Relaxed surfaces of Zr3Ni3Sb4 (I-43d)

Miller indices refer to the conventional cell with roughly a = 9.1 Å. A slab's termination, or an adsorbate's site, needn't be the most stable one. Unless it was free, the lattice is the bulk crystal's, which may come from another functional.

A (110) slab (12 Ni, 16 Sb and 12 Zr atoms), relaxed in r2SCAN:
40
Lattice="7.8748 0 0 -2.6249 7.4244 0 0 0 27.8595" pbc="T T F"
Sb 2.978 7.407 7.543
Sb 2.22 2.979 8.284
Ni 4.699 2.093 8.451
Zr 4.44 5.007 8.654
Zr -0.548 2.005 9.22
Ni 2.005 5.517 9.196
Sb -0.467 5.054 9.441
Ni -2.05 6.968 9.901
Zr 3.286 0.436 9.951
Sb 4.797 3.045 10.746
Sb 3.456 6.853 10.77
Zr 1.916 4.205 11.446
Ni -0.664 3.325 11.482
Sb 0.874 1.296 11.737
Ni 3.255 1.863 12.335
Zr 5.87 5.585 12.284
Sb 0.844 6.824 12.887
Zr 5.869 1.415 13.123
Ni 3.232 6.05 13.155
Sb -0.078 3.736 13.94
Sb 3.86 3.736 13.919
Zr 1.932 1.415 14.737
Ni -0.706 6.05 14.704
Sb 4.782 6.824 14.973
Ni 7.192 1.863 15.524
Zr 1.933 5.585 15.575
Sb 4.811 1.296 16.123
Ni 3.274 3.325 16.377
Zr 5.853 4.205 16.413
Sb 0.86 3.045 17.113
Sb -0.481 6.853 17.089
Zr 7.223 0.436 17.909
Ni 1.887 6.968 17.959
Sb 3.471 5.054 18.418
Zr 3.39 2.005 18.64
Ni -1.933 5.517 18.664
Zr 0.502 5.007 19.205
Ni 0.762 2.093 19.409
Sb 6.158 2.979 19.575
Sb -0.959 7.407 20.317

A (110) slab with C added as an adsorbate (1 C, 12 Ni, 16 Sb and 12 Zr atoms), relaxed in r2SCAN with the first 29 atoms held:
41
Lattice="7.8748 0 0 -2.6249 7.4244 0 0 0 27.8595" pbc="T T F"
Sb 2.978 7.407 6.293
Sb 2.22 2.979 7.034
Ni 4.699 2.093 7.201
Zr 4.44 5.007 7.404
Ni 2.005 5.517 7.946
Zr -0.548 2.005 7.97
Sb -0.467 5.054 8.191
Zr 3.286 0.436 8.701
Ni -2.05 6.968 8.651
Sb 4.797 3.045 9.496
Sb 3.456 6.853 9.52
Ni -0.664 3.325 10.232
Zr 1.916 4.205 10.196
Sb 0.874 1.296 10.487
Zr 5.87 5.585 11.034
Ni 3.255 1.863 11.085
Sb 0.844 6.824 11.637
Zr 5.869 1.415 11.873
Ni 3.232 6.05 11.905
Sb -0.078 3.736 12.69
Sb 3.86 3.736 12.669
Zr 1.932 1.415 13.487
Ni -0.706 6.05 13.454
Sb 4.782 6.824 13.723
Ni 7.192 1.863 14.274
Zr 1.933 5.585 14.325
Sb 4.811 1.296 14.873
Ni 3.274 3.325 15.127
Zr 5.853 4.205 15.163
Sb -0.51 6.828 15.81
Sb 0.864 3.06 15.884
Zr 7.201 0.48 16.656
Ni 1.918 7.01 16.724
Sb 3.456 5.02 17.087
Ni 5.906 5.521 17.406
Zr 3.3 1.949 17.518
Zr 0.476 5.063 18.04
Ni 0.618 2.117 18.176
C 0.78 7.267 18.171
Sb 6.088 3.022 18.365
Sb -1.189 7.412 19.172

A (110) slab with C added as an adsorbate (1 C, 12 Ni, 16 Sb and 12 Zr atoms), relaxed in r2SCAN with the first 29 atoms held:
41
Lattice="7.8748 0 0 -2.6249 7.4244 0 0 0 27.8595" pbc="T T F"
Sb 2.978 7.407 6.293
Sb 2.22 2.979 7.034
Ni 4.699 2.093 7.201
Zr 4.44 5.007 7.404
Ni 2.005 5.517 7.946
Zr -0.548 2.005 7.97
Sb -0.467 5.054 8.191
Zr 3.286 0.436 8.701
Ni -2.05 6.968 8.651
Sb 4.797 3.045 9.496
Sb 3.456 6.853 9.52
Ni -0.664 3.325 10.232
Zr 1.916 4.205 10.196
Sb 0.874 1.296 10.487
Zr 5.87 5.585 11.034
Ni 3.255 1.863 11.085
Sb 0.844 6.824 11.637
Zr 5.869 1.415 11.873
Ni 3.232 6.05 11.905
Sb -0.078 3.736 12.69
Sb 3.86 3.736 12.669
Zr 1.932 1.415 13.487
Ni -0.706 6.05 13.454
Sb 4.782 6.824 13.723
Ni 7.192 1.863 14.274
Zr 1.933 5.585 14.325
Sb 4.811 1.296 14.873
Ni 3.274 3.325 15.127
Zr 5.853 4.205 15.163
Sb 0.839 3.041 15.896
Sb -0.434 6.816 15.867
Zr 7.267 0.43 16.725
Ni 1.956 6.93 16.74
Sb 3.469 4.952 17.131
C 5.276 1.176 17.335
Ni 5.939 5.408 17.402
Zr 3.227 1.877 17.513
Zr 0.491 5.028 17.991
Ni 0.562 2.174 18.261
Sb 6.022 2.941 18.524
Sb -1.173 7.379 19.123

A (110) slab with C added as an adsorbate (1 C, 12 Ni, 16 Sb and 12 Zr atoms), relaxed in r2SCAN with the first 29 atoms held:
41
Lattice="7.8748 0 0 -2.6249 7.4244 0 0 0 27.8595" pbc="T T F"
Sb 2.978 7.407 6.293
Sb 2.22 2.979 7.034
Ni 4.699 2.093 7.201
Zr 4.44 5.007 7.404
Ni 2.005 5.517 7.946
Zr -0.548 2.005 7.97
Sb -0.467 5.054 8.191
Zr 3.286 0.436 8.701
Ni -2.05 6.968 8.651
Sb 4.797 3.045 9.496
Sb 3.456 6.853 9.52
Ni -0.664 3.325 10.232
Zr 1.916 4.205 10.196
Sb 0.874 1.296 10.487
Zr 5.87 5.585 11.034
Ni 3.255 1.863 11.085
Sb 0.844 6.824 11.637
Zr 5.869 1.415 11.873
Ni 3.232 6.05 11.905
Sb -0.078 3.736 12.69
Sb 3.86 3.736 12.669
Zr 1.932 1.415 13.487
Ni -0.706 6.05 13.454
Sb 4.782 6.824 13.723
Ni 7.192 1.863 14.274
Zr 1.933 5.585 14.325
Sb 4.811 1.296 14.873
Ni 3.274 3.325 15.127
Zr 5.853 4.205 15.163
Sb -0.543 6.807 15.846
Sb 0.982 2.893 15.851
Zr 7.195 0.571 16.688
Ni 1.754 7.218 16.847
Sb 3.23 5.249 17.158
C 6.123 3.674 17.413
Ni 5.684 5.634 17.415
Zr 4.214 2.54 17.55
Zr 0.186 4.662 17.864
Ni 0.982 1.916 18.21
Sb 2.586 0.134 18.745
Sb 6.626 2.374 19.191

A (110) slab with C added as an adsorbate (1 C, 12 Ni, 16 Sb and 12 Zr atoms), relaxed in r2SCAN with the first 29 atoms held:
41
Lattice="7.8748 0 0 -2.6249 7.4244 0 0 0 27.8595" pbc="T T F"
Sb 2.978 7.407 6.293
Sb 2.22 2.979 7.034
Ni 4.699 2.093 7.201
Zr 4.44 5.007 7.404
Ni 2.005 5.517 7.946
Zr -0.548 2.005 7.97
Sb -0.467 5.054 8.191
Zr 3.286 0.436 8.701
Ni -2.05 6.968 8.651
Sb 4.797 3.045 9.496
Sb 3.456 6.853 9.52
Ni -0.664 3.325 10.232
Zr 1.916 4.205 10.196
Sb 0.874 1.296 10.487
Zr 5.87 5.585 11.034
Ni 3.255 1.863 11.085
Sb 0.844 6.824 11.637
Zr 5.869 1.415 11.873
Ni 3.232 6.05 11.905
Sb -0.078 3.736 12.69
Sb 3.86 3.736 12.669
Zr 1.932 1.415 13.487
Ni -0.706 6.05 13.454
Sb 4.782 6.824 13.723
Ni 7.192 1.863 14.274
Zr 1.933 5.585 14.325
Sb 4.811 1.296 14.873
Ni 3.274 3.325 15.127
Zr 5.853 4.205 15.163
Sb -0.474 6.824 15.812
Sb 0.886 2.988 15.907
Zr 7.129 0.462 16.682
Ni 1.776 7.104 16.881
Sb 3.457 5.149 17.1
Zr 3.565 2.223 17.415
Ni -1.929 5.689 17.527
Zr 0.546 5.004 17.96
C 0.837 0.015 18.223
Ni 0.951 1.856 18.167
Sb 6.255 3.078 18.346
Sb 2.795 0.19 19.352

A (110) slab (12 Ni, 16 Sb and 12 Zr atoms), relaxed in HSE06+D4 with the first 29 atoms held:
40
Lattice="7.8748 0 0 -2.6249 7.4244 0 0 0 27.8595" pbc="T T F"
Sb 2.978 7.407 6.293
Sb 2.22 2.979 7.034
Ni 4.699 2.093 7.201
Zr 4.44 5.007 7.404
Ni 2.005 5.517 7.946
Zr -0.548 2.005 7.97
Sb -0.467 5.054 8.191
Zr 3.286 0.436 8.701
Ni -2.05 6.968 8.651
Sb 4.797 3.045 9.496
Sb 3.456 6.853 9.52
Ni -0.664 3.325 10.232
Zr 1.916 4.205 10.196
Sb 0.874 1.296 10.487
Zr 5.87 5.585 11.034
Ni 3.255 1.863 11.085
Sb 0.844 6.824 11.637
Zr 5.869 1.415 11.873
Ni 3.232 6.05 11.905
Sb -0.078 3.736 12.69
Sb 3.86 3.736 12.669
Zr 1.932 1.415 13.487
Ni -0.706 6.05 13.454
Sb 4.782 6.824 13.723
Ni 7.192 1.863 14.274
Zr 1.933 5.585 14.325
Sb 4.811 1.296 14.873
Ni 3.274 3.325 15.127
Zr 5.853 4.205 15.163
Sb 0.872 3.041 15.811
Sb -0.486 6.859 15.793
Zr 7.257 0.45 16.61
Ni 1.842 6.996 16.72
Sb 3.469 5.077 17.093
Zr 3.417 2.046 17.354
Ni -1.935 5.544 17.372
Zr 0.514 4.986 17.867
Ni 0.798 2.093 18.097
Sb 6.166 2.981 18.182
Sb -0.855 7.409 18.966

A (110) slab with C added as an adsorbate (1 C, 12 Ni, 16 Sb and 12 Zr atoms), relaxed in HSE06+D4 with the first 29 atoms held:
41
Lattice="7.8748 0 0 -2.6249 7.4244 0 0 0 27.8595" pbc="T T F"
Sb 2.978 7.407 6.293
Sb 2.22 2.979 7.034
Ni 4.699 2.093 7.201
Zr 4.44 5.007 7.404
Ni 2.005 5.517 7.946
Zr -0.548 2.005 7.97
Sb -0.467 5.054 8.191
Zr 3.286 0.436 8.701
Ni -2.05 6.968 8.651
Sb 4.797 3.045 9.496
Sb 3.456 6.853 9.52
Ni -0.664 3.325 10.232
Zr 1.916 4.205 10.196
Sb 0.874 1.296 10.487
Zr 5.87 5.585 11.034
Ni 3.255 1.863 11.085
Sb 0.844 6.824 11.637
Zr 5.869 1.415 11.873
Ni 3.232 6.05 11.905
Sb -0.078 3.736 12.69
Sb 3.86 3.736 12.669
Zr 1.932 1.415 13.487
Ni -0.706 6.05 13.454
Sb 4.782 6.824 13.723
Ni 7.192 1.863 14.274
Zr 1.933 5.585 14.325
Sb 4.811 1.296 14.873
Ni 3.274 3.325 15.127
Zr 5.853 4.205 15.163
Sb 0.862 3.081 15.839
Sb -0.527 6.852 15.78
Zr 7.194 0.487 16.609
Ni 1.927 7.003 16.669
Sb 3.438 5.023 17.04
Ni 5.872 5.562 17.358
Zr 3.285 1.956 17.451
Zr 0.451 5.08 17.974
C 0.711 7.271 18.029
Ni 0.617 2.136 18.121
Sb 6.069 3.036 18.197
Sb -1.218 7.416 19.085
